Relaxed structures from a DFT study of the reaction SiH3Cl(g) → SiH2Cl* + H* (dissociative adsorption) at neighbouring atoms of two dimers in one row (bare Si and bare Si) on clean Si(001)-2×1

They can include metastable forms and reference structures, such as a clean host or a free molecule. Learned potentials proposed many of the starting structures, and made any amorphous part.

A slab (ClH35Si113), relaxed in r2SCAN+rVV10 with the first 64 atoms held:
149
Lattice="15.3748 0 0 0 15.3748 0 0 0 25" pbc="T T F"
H 1.922 0.789 6
H 5.766 0.789 6
H 9.609 0.789 6
H 13.453 0.789 6
H 1.922 3.055 6
H 5.766 3.055 6
H 9.609 3.055 6
H 13.453 3.055 6
H 1.922 4.633 6
H 5.766 4.633 6
H 9.609 4.633 6
H 13.453 4.633 6
H 1.922 6.899 6
H 5.766 6.899 6
H 9.609 6.899 6
H 13.453 6.899 6
H 1.922 8.476 6
H 5.766 8.476 6
H 9.609 8.476 6
H 13.453 8.476 6
H 1.922 10.742 6
H 5.766 10.742 6
H 9.609 10.742 6
H 13.453 10.742 6
H 1.922 12.32 6
H 5.766 12.32 6
H 9.609 12.32 6
H 13.453 12.32 6
H 1.922 14.586 6
H 5.766 14.586 6
H 9.609 14.586 6
H 13.453 14.586 6
Si 1.922 1.922 6.968
Si 5.766 1.922 6.968
Si 9.609 1.922 6.968
Si 13.453 1.922 6.968
Si 1.922 5.766 6.968
Si 5.766 5.766 6.968
Si 9.609 5.766 6.968
Si 13.453 5.766 6.968
Si 1.922 9.609 6.968
Si 5.766 9.609 6.968
Si 9.609 9.609 6.968
Si 13.453 9.609 6.968
Si 1.922 13.453 6.968
Si 5.766 13.453 6.968
Si 9.609 13.453 6.968
Si 13.453 13.453 6.968
Si 0 1.922 8.327
Si 3.844 1.922 8.327
Si 7.687 1.922 8.327
Si 11.531 1.922 8.327
Si 0 5.766 8.327
Si 3.844 5.766 8.327
Si 7.687 5.766 8.327
Si 11.531 5.766 8.327
Si 0 9.609 8.327
Si 3.844 9.609 8.327
Si 7.687 9.609 8.327
Si 11.531 9.609 8.327
Si 0 13.453 8.327
Si 3.844 13.453 8.327
Si 7.687 13.453 8.327
Si 11.531 13.453 8.327
Si 3.864 0 9.686
Si 7.628 -0.001 9.686
Si 11.545 0.001 9.687
Si 15.316 0.002 9.678
Si 3.901 3.841 9.677
Si 7.669 3.843 9.684
Si 11.588 3.844 9.687
Si 15.353 3.843 9.686
Si 3.863 7.687 9.683
Si 7.64 7.69 9.688
Si 11.555 7.689 9.684
Si 15.317 7.686 9.678
Si 3.904 11.532 9.678
Si 7.667 11.531 9.685
Si 11.584 11.529 9.686
Si 15.358 11.531 9.684
Si 1.894 0 10.939
Si 1.948 3.841 10.938
Si 1.894 7.685 10.939
Si 1.951 11.532 10.939
Si 9.632 3.847 10.951
Si 9.599 7.703 10.956
Si 9.63 11.527 10.953
Si 9.581 15.372 10.954
Si 13.43 0.008 11.131
Si 5.786 3.834 11.13
Si 13.477 3.845 11.146
Si 5.744 7.688 11.133
Si 13.435 7.68 11.136
Si 5.785 11.537 11.135
Si 13.478 11.53 11.136
Si 5.74 15.372 11.145
Si 1.921 1.921 12.266
Si 9.606 1.924 12.281
Si 1.921 5.762 12.264
Si 9.64 5.776 12.262
Si 1.926 9.609 12.263
Si 9.608 9.618 12.291
Si 9.574 13.447 12.271
Si 1.925 13.454 12.266
Si 5.744 5.757 12.525
Si 5.753 9.611 12.536
Si 13.476 9.605 12.537
Si 13.475 13.46 12.529
Si 5.763 1.922 12.553
Si 13.454 1.921 12.554
Si 13.454 5.764 12.556
Si 5.772 13.453 12.556
Si 7.782 5.789 13.741
Si 0.109 1.815 13.804
Si 7.786 1.803 13.819
Si 3.735 2.032 13.804
Si 11.426 2.027 13.813
Si 3.732 5.657 13.796
Si 11.419 5.69 13.797
Si 0.111 5.874 13.803
Si 0.118 9.494 13.803
Si 7.783 9.619 13.769
Si 11.451 9.614 13.779
Si 3.736 9.717 13.796
Si 3.74 13.346 13.801
Si 11.441 13.424 13.757
Si 7.803 13.509 13.804
Si 0.113 13.562 13.803
Si 2.854 0 14.537
Si 10.496 0.024 14.544
Si 0.995 3.845 14.536
Si 8.714 3.808 14.542
Si 2.864 7.688 14.539
Si 0.994 11.528 14.534
Si 10.827 7.667 14.911
Si 10.764 11.528 14.945
Si 8.436 7.693 14.968
Si 8.365 11.548 14.988
Si 10.929 3.856 15.24
Si 8.281 15.348 15.248
Si 0.63 0.001 15.265
Si 3.219 3.848 15.264
Si 0.636 7.684 15.272
Si 3.217 11.529 15.257
H 7.859 11.531 16.391
Cl 5.453 7.438 16.907
Si 7.52 7.573 17.105
H 7.963 6.354 17.824
H 7.798 8.771 17.932

A slab (ClH35Si113), relaxed in r2SCAN+rVV10 with the first 64 atoms held:
149
Lattice="15.3748 0 0 0 15.3748 0 0 0 25" pbc="T T F"
H 1.922 0.789 6
H 5.766 0.789 6
H 9.609 0.789 6
H 13.453 0.789 6
H 1.922 3.055 6
H 5.766 3.055 6
H 9.609 3.055 6
H 13.453 3.055 6
H 1.922 4.633 6
H 5.766 4.633 6
H 9.609 4.633 6
H 13.453 4.633 6
H 1.922 6.899 6
H 5.766 6.899 6
H 9.609 6.899 6
H 13.453 6.899 6
H 1.922 8.476 6
H 5.766 8.476 6
H 9.609 8.476 6
H 13.453 8.476 6
H 1.922 10.742 6
H 5.766 10.742 6
H 9.609 10.742 6
H 13.453 10.742 6
H 1.922 12.32 6
H 5.766 12.32 6
H 9.609 12.32 6
H 13.453 12.32 6
H 1.922 14.586 6
H 5.766 14.586 6
H 9.609 14.586 6
H 13.453 14.586 6
Si 1.922 1.922 6.968
Si 5.766 1.922 6.968
Si 9.609 1.922 6.968
Si 13.453 1.922 6.968
Si 1.922 5.766 6.968
Si 5.766 5.766 6.968
Si 9.609 5.766 6.968
Si 13.453 5.766 6.968
Si 1.922 9.609 6.968
Si 5.766 9.609 6.968
Si 9.609 9.609 6.968
Si 13.453 9.609 6.968
Si 1.922 13.453 6.968
Si 5.766 13.453 6.968
Si 9.609 13.453 6.968
Si 13.453 13.453 6.968
Si 0 1.922 8.327
Si 3.844 1.922 8.327
Si 7.687 1.922 8.327
Si 11.531 1.922 8.327
Si 0 5.766 8.327
Si 3.844 5.766 8.327
Si 7.687 5.766 8.327
Si 11.531 5.766 8.327
Si 0 9.609 8.327
Si 3.844 9.609 8.327
Si 7.687 9.609 8.327
Si 11.531 9.609 8.327
Si 0 13.453 8.327
Si 3.844 13.453 8.327
Si 7.687 13.453 8.327
Si 11.531 13.453 8.327
Si 3.862 0 9.688
Si 7.625 0 9.682
Si 11.546 0 9.687
Si 15.312 0 9.681
Si 3.9 3.842 9.68
Si 7.67 3.841 9.683
Si 11.585 3.845 9.69
Si 15.346 3.844 9.687
Si 3.859 7.687 9.685
Si 7.639 7.687 9.68
Si 11.563 7.687 9.678
Si 15.313 7.688 9.681
Si 3.902 11.532 9.679
Si 7.673 11.534 9.682
Si 11.592 11.532 9.686
Si 15.352 11.53 9.689
Si 9.576 0.002 10.944
Si 1.944 3.838 10.935
Si 1.891 7.685 10.942
Si 9.599 7.687 10.932
Si 1.951 11.528 10.94
Si 9.634 11.541 10.947
Si 1.891 15.372 10.942
Si 9.627 3.843 10.955
Si 5.742 0.001 11.146
Si 13.427 -0.001 11.141
Si 5.791 3.836 11.132
Si 5.748 7.685 11.128
Si 13.435 7.687 11.145
Si 5.792 11.54 11.131
Si 13.471 3.851 11.153
Si 13.476 11.524 11.153
Si 9.684 9.609 12.248
Si 1.923 1.92 12.266
Si 9.606 1.918 12.279
Si 1.917 5.757 12.261
Si 9.668 5.774 12.268
Si 1.926 9.607 12.271
Si 1.928 13.449 12.268
Si 9.61 13.461 12.279
Si 5.749 5.763 12.53
Si 5.752 9.611 12.524
Si 5.77 1.924 12.556
Si 13.455 1.919 12.55
Si 13.434 5.774 12.566
Si 13.441 9.602 12.566
Si 5.772 13.452 12.554
Si 13.459 13.454 12.551
Si 7.806 9.614 13.727
Si 0.108 1.812 13.803
Si 7.794 1.806 13.822
Si 3.738 2.031 13.802
Si 11.431 2.019 13.807
Si 3.729 5.652 13.791
Si 7.787 5.769 13.763
Si 11.408 5.788 13.832
Si 0.101 5.873 13.797
Si 0.106 9.497 13.805
Si 11.413 9.589 13.826
Si 3.743 9.718 13.807
Si 3.743 13.343 13.804
Si 11.435 13.361 13.809
Si 0.113 13.554 13.804
Si 7.795 13.574 13.822
Si 2.864 0 14.539
Si 10.531 0.002 14.548
Si 0.986 3.845 14.533
Si 8.755 3.799 14.541
Si 2.864 7.683 14.536
Si 0.996 11.523 14.54
Si 8.759 11.58 14.528
Si 8.82 7.694 14.614
Si 10.96 3.88 15.206
Si 11.057 7.692 15.238
Si 10.961 11.496 15.199
Si 8.305 0.002 15.286
Si 3.213 3.844 15.26
Si 0.642 7.682 15.258
Si 3.225 11.532 15.27
Si 0.64 15.371 15.258
H 7.932 7.75 16.456
H 5.962 9.174 16.477
Cl 5.478 6.367 17.014
Si 6.626 8.049 17.167
H 6.931 8.337 18.582

A slab (ClH35Si113), relaxed in r2SCAN+rVV10 with the first 64 atoms held:
149
Lattice="15.3748 0 0 0 15.3748 0 0 0 25" pbc="T T F"
H 1.922 0.789 6
H 5.766 0.789 6
H 9.609 0.789 6
H 13.453 0.789 6
H 1.922 3.055 6
H 5.766 3.055 6
H 9.609 3.055 6
H 13.453 3.055 6
H 1.922 4.633 6
H 5.766 4.633 6
H 9.609 4.633 6
H 13.453 4.633 6
H 1.922 6.899 6
H 5.766 6.899 6
H 9.609 6.899 6
H 13.453 6.899 6
H 1.922 8.476 6
H 5.766 8.476 6
H 9.609 8.476 6
H 13.453 8.476 6
H 1.922 10.742 6
H 5.766 10.742 6
H 9.609 10.742 6
H 13.453 10.742 6
H 1.922 12.32 6
H 5.766 12.32 6
H 9.609 12.32 6
H 13.453 12.32 6
H 1.922 14.586 6
H 5.766 14.586 6
H 9.609 14.586 6
H 13.453 14.586 6
Si 1.922 1.922 6.968
Si 5.766 1.922 6.968
Si 9.609 1.922 6.968
Si 13.453 1.922 6.968
Si 1.922 5.766 6.968
Si 5.766 5.766 6.968
Si 9.609 5.766 6.968
Si 13.453 5.766 6.968
Si 1.922 9.609 6.968
Si 5.766 9.609 6.968
Si 9.609 9.609 6.968
Si 13.453 9.609 6.968
Si 1.922 13.453 6.968
Si 5.766 13.453 6.968
Si 9.609 13.453 6.968
Si 13.453 13.453 6.968
Si 0 1.922 8.327
Si 3.844 1.922 8.327
Si 7.687 1.922 8.327
Si 11.531 1.922 8.327
Si 0 5.766 8.327
Si 3.844 5.766 8.327
Si 7.687 5.766 8.327
Si 11.531 5.766 8.327
Si 0 9.609 8.327
Si 3.844 9.609 8.327
Si 7.687 9.609 8.327
Si 11.531 9.609 8.327
Si 0 13.453 8.327
Si 3.844 13.453 8.327
Si 7.687 13.453 8.327
Si 11.531 13.453 8.327
Si 3.862 0 9.685
Si 7.625 0 9.683
Si 11.549 0.003 9.681
Si 15.311 0.001 9.68
Si 3.909 3.843 9.683
Si 7.67 3.843 9.686
Si 11.593 3.842 9.683
Si 15.358 3.843 9.685
Si 3.862 7.688 9.688
Si 7.624 7.688 9.686
Si 11.542 7.688 9.686
Si 15.31 7.688 9.682
Si 3.908 11.53 9.681
Si 7.672 11.531 9.685
Si 11.596 11.53 9.679
Si 15.36 11.531 9.684
Si 1.89 0.002 10.937
Si 9.583 0.004 10.938
Si 1.954 3.845 10.941
Si 9.638 3.842 10.943
Si 1.89 7.689 10.941
Si 1.954 11.531 10.94
Si 9.643 11.528 10.937
Si 9.576 7.692 10.951
Si 5.738 0 11.145
Si 13.424 0.002 11.135
Si 5.794 3.843 11.146
Si 13.481 3.843 11.14
Si 5.738 7.689 11.149
Si 13.421 7.686 11.137
Si 5.793 11.528 11.142
Si 13.482 11.531 11.137
Si 9.62 13.455 12.249
Si 1.919 1.922 12.267
Si 9.606 1.92 12.273
Si 1.92 5.767 12.268
Si 9.61 5.763 12.269
Si 1.921 9.611 12.27
Si 9.605 9.614 12.278
Si 1.918 13.455 12.263
Si 13.45 1.92 12.548
Si 13.451 5.765 12.545
Si 13.443 9.607 12.543
Si 5.767 13.448 12.548
Si 13.446 13.456 12.538
Si 5.766 1.921 12.557
Si 5.766 5.764 12.557
Si 5.768 9.612 12.562
Si 0.102 1.812 13.801
Si 7.792 1.805 13.816
Si 3.734 2.033 13.806
Si 11.424 2.024 13.805
Si 3.734 5.661 13.807
Si 11.426 5.658 13.8
Si 0.102 5.873 13.8
Si 7.798 5.864 13.807
Si 0.094 9.495 13.795
Si 7.803 9.512 13.811
Si 3.735 9.719 13.811
Si 11.425 9.73 13.806
Si 11.425 13.336 13.795
Si 3.733 13.35 13.798
Si 7.82 13.542 13.761
Si 0.096 13.566 13.79
Si 2.846 0.004 14.533
Si 0.98 3.843 14.537
Si 8.687 3.835 14.543
Si 2.847 7.69 14.542
Si 10.55 7.695 14.525
Si 0.96 11.53 14.519
Si 10.545 15.363 14.528
Si 8.65 11.535 14.656
Si 8.334 7.685 15.248
Si 3.175 11.539 15.246
Si 8.318 15.341 15.246
Si 3.204 3.846 15.264
Si 10.912 3.843 15.261
Si 0.619 7.688 15.261
Si 10.951 11.537 15.301
Si 0.621 15.371 15.261
H 5.867 12.708 16.302
H 8.062 11.643 16.406
Si 6.739 11.881 17.154
Cl 5.952 10.032 17.448
H 7.113 12.505 18.437

A slab (ClH35Si113), relaxed in r2SCAN+rVV10 with the first 64 atoms held:
149
Lattice="15.3748 0 0 0 15.3748 0 0 0 25" pbc="T T F"
H 1.922 0.789 6
H 5.766 0.789 6
H 9.609 0.789 6
H 13.453 0.789 6
H 1.922 3.055 6
H 5.766 3.055 6
H 9.609 3.055 6
H 13.453 3.055 6
H 1.922 4.633 6
H 5.766 4.633 6
H 9.609 4.633 6
H 13.453 4.633 6
H 1.922 6.899 6
H 5.766 6.899 6
H 9.609 6.899 6
H 13.453 6.899 6
H 1.922 8.476 6
H 5.766 8.476 6
H 9.609 8.476 6
H 13.453 8.476 6
H 1.922 10.742 6
H 5.766 10.742 6
H 9.609 10.742 6
H 13.453 10.742 6
H 1.922 12.32 6
H 5.766 12.32 6
H 9.609 12.32 6
H 13.453 12.32 6
H 1.922 14.586 6
H 5.766 14.586 6
H 9.609 14.586 6
H 13.453 14.586 6
Si 1.922 1.922 6.968
Si 5.766 1.922 6.968
Si 9.609 1.922 6.968
Si 13.453 1.922 6.968
Si 1.922 5.766 6.968
Si 5.766 5.766 6.968
Si 9.609 5.766 6.968
Si 13.453 5.766 6.968
Si 1.922 9.609 6.968
Si 5.766 9.609 6.968
Si 9.609 9.609 6.968
Si 13.453 9.609 6.968
Si 1.922 13.453 6.968
Si 5.766 13.453 6.968
Si 9.609 13.453 6.968
Si 13.453 13.453 6.968
Si 0 1.922 8.327
Si 3.844 1.922 8.327
Si 7.687 1.922 8.327
Si 11.531 1.922 8.327
Si 0 5.766 8.327
Si 3.844 5.766 8.327
Si 7.687 5.766 8.327
Si 11.531 5.766 8.327
Si 0 9.609 8.327
Si 3.844 9.609 8.327
Si 7.687 9.609 8.327
Si 11.531 9.609 8.327
Si 0 13.453 8.327
Si 3.844 13.453 8.327
Si 7.687 13.453 8.327
Si 11.531 13.453 8.327
Si 3.86 0 9.684
Si 7.626 -0.001 9.683
Si 11.55 0.001 9.684
Si 15.309 0 9.683
Si 3.907 3.844 9.68
Si 7.672 3.844 9.684
Si 11.594 3.844 9.684
Si 15.356 3.844 9.687
Si 3.859 7.688 9.685
Si 7.625 7.688 9.682
Si 11.547 7.686 9.687
Si 15.309 7.687 9.683
Si 3.908 11.531 9.68
Si 7.673 11.532 9.684
Si 11.598 11.531 9.681
Si 15.358 11.531 9.686
Si 1.89 -0.001 10.94
Si 9.584 0 10.94
Si 1.953 3.845 10.939
Si 9.639 3.845 10.943
Si 1.889 7.688 10.941
Si 9.579 7.69 10.944
Si 1.954 11.531 10.94
Si 9.644 11.533 10.937
Si 5.794 3.845 11.137
Si 13.479 3.844 11.146
Si 5.737 7.69 11.139
Si 13.423 7.686 11.145
Si 5.793 11.532 11.137
Si 13.482 11.53 11.144
Si 5.737 15.373 11.139
Si 13.424 15.373 11.145
Si 1.921 1.922 12.265
Si 9.606 1.921 12.267
Si 1.923 5.766 12.268
Si 9.605 5.766 12.27
Si 1.922 9.611 12.269
Si 9.606 9.613 12.263
Si 1.922 13.452 12.268
Si 9.613 13.455 12.261
Si 5.762 1.922 12.542
Si 5.765 5.767 12.543
Si 5.768 9.614 12.547
Si 5.768 13.451 12.546
Si 13.45 1.921 12.555
Si 13.449 5.765 12.558
Si 13.446 9.607 12.554
Si 13.446 13.45 12.554
Si 0.108 1.816 13.804
Si 7.785 1.814 13.796
Si 3.739 2.03 13.797
Si 11.417 2.02 13.805
Si 3.742 5.659 13.799
Si 11.416 5.66 13.81
Si 0.108 5.87 13.806
Si 7.785 5.879 13.803
Si 0.105 9.501 13.805
Si 7.805 9.521 13.783
Si 3.742 9.72 13.801
Si 11.414 9.72 13.803
Si 3.742 13.344 13.802
Si 11.419 13.327 13.811
Si 7.81 13.546 13.772
Si 0.105 13.558 13.803
Si 2.858 0 14.532
Si 1.003 3.843 14.536
Si 8.659 3.846 14.537
Si 2.862 7.689 14.532
Si 10.521 7.693 14.528
Si 0.991 11.529 14.539
Si 10.534 15.359 14.527
Si 8.61 11.536 14.683
Si 8.299 7.704 15.248
Si 8.303 15.364 15.237
Si 0.635 -0.001 15.259
Si 3.228 3.844 15.262
Si 10.881 3.839 15.255
Si 0.642 7.686 15.26
Si 3.218 11.532 15.264
Si 10.92 11.518 15.297
Cl 7.416 11.535 16.939
H 9.665 13.275 17.534
Si 8.471 12.809 18.256
H 7.527 13.884 18.606
H 8.807 11.955 19.412
